Relaxed structures: Fm-3m HfN(100) on F-43m AlAs(110)

9 cells of HfN(100) on 4 of AlAs(110), with [01-2] along [1-1-1]; the film is strained by +2.5% and −3.4% in the plane and +0.3% along its normal. The learned potential PET-MAD placed the film on the substrate, for up to three pairs of terminations. DFT then relaxed up to 6 Å on each side of the interface, with the rest of the substrate held and the rest of the film rigid, and the same atoms of each slab alone.

The strained slab of Fm-3m HfN(100) alone (54 Hf and 54 N atoms), relaxed in r2SCAN+rVV10:
108
Lattice="8.0146 5.6672 0 -8.0146 5.6672 0 0 0 25.6" pbc="T T F"
N -1.699 1.478 7.093
N 2.753 2.107 7.093
N -4.371 3.367 7.093
N 0.082 3.997 7.093
N 4.534 4.626 7.093
N -7.042 5.256 7.093
N -2.59 5.886 7.093
N 1.863 6.515 7.093
N -0.809 8.404 7.093
Hf 0.527 1.793 7.257
Hf -2.144 3.682 7.257
Hf 2.308 4.311 7.257
Hf 6.761 4.941 7.257
Hf -4.816 5.571 7.257
Hf -0.364 6.2 7.257
Hf 4.089 6.83 7.257
Hf -3.035 8.089 7.257
Hf 1.418 8.719 7.257
N 0.527 1.793 9.349
N -2.144 3.682 9.349
N 2.308 4.311 9.35
N 6.761 4.941 9.35
N -4.816 5.571 9.349
N -0.363 6.2 9.349
N 4.089 6.83 9.349
N -3.035 8.09 9.349
N 1.418 8.719 9.349
Hf -1.699 1.478 9.466
Hf 2.753 2.107 9.466
Hf -4.371 3.367 9.466
Hf 0.082 3.997 9.466
Hf 4.534 4.626 9.466
Hf -7.042 5.256 9.466
Hf -2.59 5.886 9.466
Hf 1.863 6.515 9.466
Hf -0.809 8.404 9.466
Hf 0.527 1.793 11.621
Hf -2.144 3.682 11.621
Hf 2.308 4.311 11.621
Hf 6.761 4.941 11.621
Hf -4.816 5.571 11.621
Hf -0.363 6.2 11.621
Hf 4.089 6.83 11.621
Hf -3.035 8.089 11.621
Hf 1.418 8.719 11.621
N -1.699 1.478 11.733
N 2.753 2.107 11.733
N -4.371 3.367 11.733
N 0.082 3.997 11.733
N 4.535 4.626 11.733
N -7.042 5.256 11.733
N -2.59 5.886 11.733
N 1.863 6.515 11.733
N -0.809 8.404 11.733
Hf -1.699 1.478 13.925
N 0.527 1.793 13.925
Hf 2.754 2.107 13.925
Hf -4.37 3.367 13.925
N -2.144 3.682 13.925
Hf 0.082 3.997 13.925
N 2.308 4.311 13.925
Hf 4.535 4.626 13.925
N 6.761 4.941 13.925
Hf -7.042 5.256 13.925
N -4.816 5.571 13.925
Hf -2.59 5.886 13.925
N -0.363 6.2 13.925
Hf 1.863 6.515 13.925
N 4.089 6.83 13.925
N -3.035 8.089 13.925
Hf -0.808 8.404 13.925
N 1.418 8.719 13.925
N -1.698 1.477 16.198
Hf 0.527 1.793 16.176
N 2.755 2.107 16.198
N -4.369 3.366 16.198
Hf -2.144 3.682 16.176
N 0.083 3.996 16.198
Hf 2.308 4.311 16.176
N 4.536 4.626 16.198
Hf 6.761 4.941 16.176
N -7.041 5.255 16.198
Hf -4.816 5.571 16.176
N -2.588 5.885 16.198
Hf -0.363 6.2 16.176
N 1.864 6.515 16.198
Hf 4.09 6.83 16.176
Hf -3.035 8.089 16.176
N -0.807 8.404 16.198
Hf 1.418 8.719 16.176
Hf -1.697 1.479 18.34
Hf 2.756 2.108 18.34
Hf -4.368 3.368 18.34
Hf 0.084 3.998 18.34
Hf 4.537 4.627 18.34
Hf -7.04 5.257 18.34
Hf -2.587 5.887 18.34
Hf 1.866 6.516 18.34
Hf -0.806 8.405 18.34
N 0.53 1.792 18.538
N -2.141 3.681 18.538
N 2.311 4.311 18.538
N 6.764 4.941 18.538
N -4.813 5.57 18.538
N -0.36 6.2 18.538
N 4.092 6.83 18.538
N -3.032 8.089 18.538
N 1.421 8.719 18.538
